Relaxed crystal structures

ReSi2O3(PO4)3 (P-1), relaxed in r2SCAN+rVV10:
{"group": "P-1", "cell": {"a": 7.84, "b": 7.842, "c": 10.793, "alpha": 73.05, "beta": 85.34, "gamma": 60.13}, "sites": [["Re", "2i", 0.2338, 0.9675, 0.9291], ["Si", "2i", 0.1616, 0.1781, 0.4746], ["Si", "2i", 0.4819, 0.5701, 0.3456], ["P", "2i", 0.0821, 0.6227, 0.3256], ["P", "2i", 0.1664, 0.8155, 0.6759], ["P", "2i", 0.4801, 0.0653, 0.6741], ["O", "1a", 0, 0, 0], ["O", "1h", 0.5, 0.5, 0.5], ["O", "2i", 0.0299, 0.1393, 0.3749], ["O", "2i", 0.0395, 0.7401, 0.4262], ["O", "2i", 0.0491, 0.251, 0.7982], ["O", "2i", 0.0692, 0.4295, 0.3784], ["O", "2i", 0.141, 0.871, 0.8007], ["O", "2i", 0.261, 0.9183, 0.5737], ["O", "2i", 0.2826, 0.0966, 0.0084], ["O", "2i", 0.3001, 0.563, 0.2911], ["O", "2i", 0.3028, 0.2167, 0.5761], ["O", "2i", 0.3156, 0.5778, 0.7082], ["O", "2i", 0.3593, 0.1012, 0.3763], ["O", "2i", 0.3814, 0.7211, 0.0168], ["O", "2i", 0.4276, 0.9587, 0.8013], ["O", "2i", 0.4421, 0.8044, 0.29]]}

VO(PO4) (P4/n), relaxed in r2SCAN+rVV10:
{"group": "P4/n", "origin": 2, "cell": {"a": 6.006, "c": 4.243}, "sites": [["V", "2c", 0.25, 0.25, 0.2042], ["P", "2b", 0.25, 0.75, 0.5], ["O", "2c", 0.25, 0.25, 0.8329], ["O", "8g", 0.3039, 0.55, 0.2903]]}

VO(PO4) (Pnma), relaxed in r2SCAN+rVV10:
{"group": "Pnma", "cell": {"a": 7.551, "b": 6.148, "c": 6.964}, "sites": [["V", "4c", 0.169, 0.25, 0.2379], ["P", "4c", 0.8817, 0.25, 0.8743], ["O", "4c", 0.7139, 0.25, 0.0022], ["O", "4c", 0.0497, 0.25, -0.0035], ["O", "8d", 0.8789, 0.05, 0.7446], ["O", "4c", 0.3648, 0.25, 0.1602]]}

VO(PO4) (P4/n), relaxed in r2SCAN+rVV10:
{"group": "P4/n", "origin": 2, "cell": {"a": 6.16, "c": 4.156}, "sites": [["V", "2c", 0.25, 0.25, 0.3765], ["P", "2b", 0.25, 0.75, 0.5], ["O", "2c", 0.25, 0.25, 0.7542], ["O", "8g", 0.2728, 0.5487, 0.2844]]}

V3O6(PO4) (P-4), relaxed in r2SCAN+rVV10:
{"group": "P-4", "cell": {"a": 6.124, "c": 4.265}, "sites": [["P", "1b", 0, 0, 0.5], ["V", "1d", 0.5, 0.5, 0.5], ["V", "2g", 0, 0.5, 0.1895], ["O", "2g", 0, 0.5, 0.8192], ["O", "4h", 0.0544, 0.7996, 0.2942], ["O", "4h", 0.287, 0.4374, 0.2658]]}

NbVO2(PO4)2 (P4/n), relaxed in r2SCAN+rVV10:
{"group": "P4/n", "origin": 2, "cell": {"a": 6.165, "c": 8.32}, "sites": [["Nb", "2c", 0.25, 0.25, 0.8439], ["V", "2c", 0.25, 0.25, 0.3608], ["P", "2a", 0.25, 0.75, 0], ["P", "2b", 0.25, 0.75, 0.5], ["O", "2c", 0.25, 0.25, 0.6366], ["O", "2c", 0.25, 0.25, 0.1691], ["O", "8g", 0.3092, 0.5571, 0.894], ["O", "8g", 0.2872, 0.551, 0.3927]]}

NbV2O6(PO4) (P4/n), relaxed in r2SCAN+rVV10:
{"group": "P4/n", "origin": 2, "cell": {"a": 6.324, "c": 8.296}, "sites": [["Nb", "2c", 0.25, 0.25, 0.8511], ["V", "2c", 0.25, 0.25, 0.341], ["P", "2a", 0.25, 0.75, 0], ["V", "2b", 0.25, 0.75, 0.5], ["O", "2c", 0.25, 0.25, 0.6428], ["O", "2c", 0.25, 0.25, 0.1476], ["O", "8g", 0.2925, 0.5571, 0.8936], ["O", "8g", 0.301, 0.5348, 0.3827]]}

TiMoO2(PO4)2 (P4/n), relaxed in r2SCAN+rVV10:
{"group": "P4/n", "origin": 2, "cell": {"a": 6.222, "c": 8.207}, "sites": [["Mo", "2c", 0.25, 0.25, 0.1225], ["Ti", "2c", 0.25, 0.25, 0.5895], ["P", "4f", 0.25, 0.75, 0.2601], ["O", "2c", 0.25, 0.25, 0.9162], ["O", "2c", 0.25, 0.25, 0.3815], ["O", "8g", 0.2909, 0.5557, 0.1446], ["O", "8g", 0.2948, 0.5518, 0.6403]]}

TiWO2(PO4)2 (P4/n), relaxed in r2SCAN+rVV10:
{"group": "P4/n", "origin": 2, "cell": {"a": 6.247, "c": 8.058}, "sites": [["W", "2c", 0.25, 0.25, 0.1225], ["Ti", "2c", 0.25, 0.25, 0.5954], ["P", "4f", 0.25, 0.75, 0.259], ["O", "2c", 0.25, 0.25, 0.9084], ["O", "2c", 0.25, 0.25, 0.3809], ["O", "8g", 0.2888, 0.5552, 0.1424], ["O", "8g", 0.2927, 0.5521, 0.6398]]}

TiMoO2(PO4)2 (P4/n), relaxed in r2SCAN+rVV10:
{"group": "P4/n", "origin": 2, "cell": {"a": 6.268, "c": 7.933}, "sites": [["Ti", "2c", 0.25, 0.25, 0.8539], ["Mo", "2c", 0.25, 0.25, 0.3768], ["P", "2a", 0.25, 0.75, 0], ["P", "2b", 0.25, 0.75, 0.5], ["O", "2c", 0.25, 0.25, 0.6259], ["O", "2c", 0.25, 0.25, 0.1612], ["O", "8g", 0.2887, 0.5522, 0.89], ["O", "8g", 0.2937, 0.5561, 0.3889]]}

TiMoO2(PO4)2 (C2/c), relaxed in r2SCAN+rVV10:
{"group": "I2/a", "cell": {"a": 8.798, "b": 8.181, "c": 8.8, "beta": 89.96}, "sites": [["Mo", "4e", 0.25, 0.1215, 0], ["Ti", "4e", 0.25, 0.5904, 0], ["P", "8f", 0.5073, 0.2499, 0.7483], ["O", "4e", 0.25, 0.9144, 0], ["O", "4e", 0.25, 0.3817, 0], ["O", "8f", 0.4232, 0.1434, 0.8679], ["O", "8f", 0.3827, 0.1428, 0.1723], ["O", "8f", 0.4237, 0.6403, 0.871], ["O", "8f", 0.3784, 0.6414, 0.1743]]}

ZrMoO2(PO4)2 (P4/n), relaxed in r2SCAN+rVV10:
{"group": "P4/n", "origin": 2, "cell": {"a": 6.383, "c": 8.128}, "sites": [["Mo", "2c", 0.25, 0.25, 0.1239], ["Zr", "2c", 0.25, 0.25, 0.6023], ["P", "4f", 0.25, 0.75, 0.2439], ["O", "2c", 0.25, 0.25, 0.9102], ["O", "2c", 0.25, 0.25, 0.3621], ["O", "8g", 0.2888, 0.5553, 0.1335], ["O", "8g", 0.2947, 0.5605, 0.6503]]}

VO(PO4) (Cc), relaxed in r2SCAN+rVV10:
{"group": "Cc", "cell": {"a": 7.239, "b": 6.844, "c": 7.537, "beta": 121.78}, "sites": [["V", "4a", 0, 0.5183, 0.042], ["P", "4a", 0.0008, 0.1188, 0.2518], ["O", "4a", 0.0013, 0.592, 0.2406], ["O", "4a", 0.1993, -0.0132, 0.3382], ["O", "4a", 0.7997, -0.0121, 0.1517], ["O", "4a", -0.0115, 0.2514, 0.0797], ["O", "4a", 1.0114, 0.2411, 0.4273]]}

TiWO2(PO4)2 (Pc), relaxed in r2SCAN+rVV10:
{"group": "Pc", "cell": {"a": 5.169, "b": 6.497, "c": 11.081, "beta": 90.46}, "sites": [["W", "2a", 0.25, 0.9065, 0.052], ["Ti", "2a", 0.7393, 0.57, 0.9278], ["P", "2a", 0.7317, 0.2226, 0.1498], ["P", "2a", 0.2188, 0.2804, 0.8394], ["O", "2a", 0.0401, 0.7205, 0.9864], ["O", "2a", 0.5393, 0.7852, 0.0052], ["O", "2a", 0.9418, 0.0689, 0.1122], ["O", "2a", 0.4606, 0.1332, 0.1271], ["O", "2a", 0.2647, 0.7696, 0.2059], ["O", "2a", 0.2416, 0.0757, 0.9079], ["O", "2a", 0.4217, 0.4327, 0.8819], ["O", "2a", 0.9462, 0.3622, 0.8522], ["O", "2a", 0.7558, 0.7332, 0.7848], ["O", "2a", 0.7577, 0.4222, 0.0782]]}

TiWO2(PO4)2 (P1), relaxed in r2SCAN+rVV10:
{"group": "P1", "cell": {"a": 5.128, "b": 5.093, "c": 7.336, "alpha": 111.2, "beta": 111.25, "gamma": 87.93}, "sites": [["W", "1a", 0.492, 0.508, 0.018], ["Ti", "1a", 0.5084, 0.4898, 0.5284], ["P", "1a", 0.891, 0.1237, 0.2593], ["P", "1a", 0.1072, 0.8795, 0.7465], ["O", "1a", 0.4306, 0.5788, 0.2501], ["O", "1a", 0.5683, 0.4232, 0.7593], ["O", "1a", 0.2061, 0.1815, 0.3375], ["O", "1a", 0.1873, 0.2028, 0.8512], ["O", "1a", 0.8078, 0.8006, 0.152], ["O", "1a", 0.7921, 0.8188, 0.6635], ["O", "1a", 0.752, 0.2403, 0.0796], ["O", "1a", 0.2293, 0.7499, 0.5777], ["O", "1a", 0.7745, 0.2497, 0.4317], ["O", "1a", 0.2419, 0.7666, 0.9289]]}
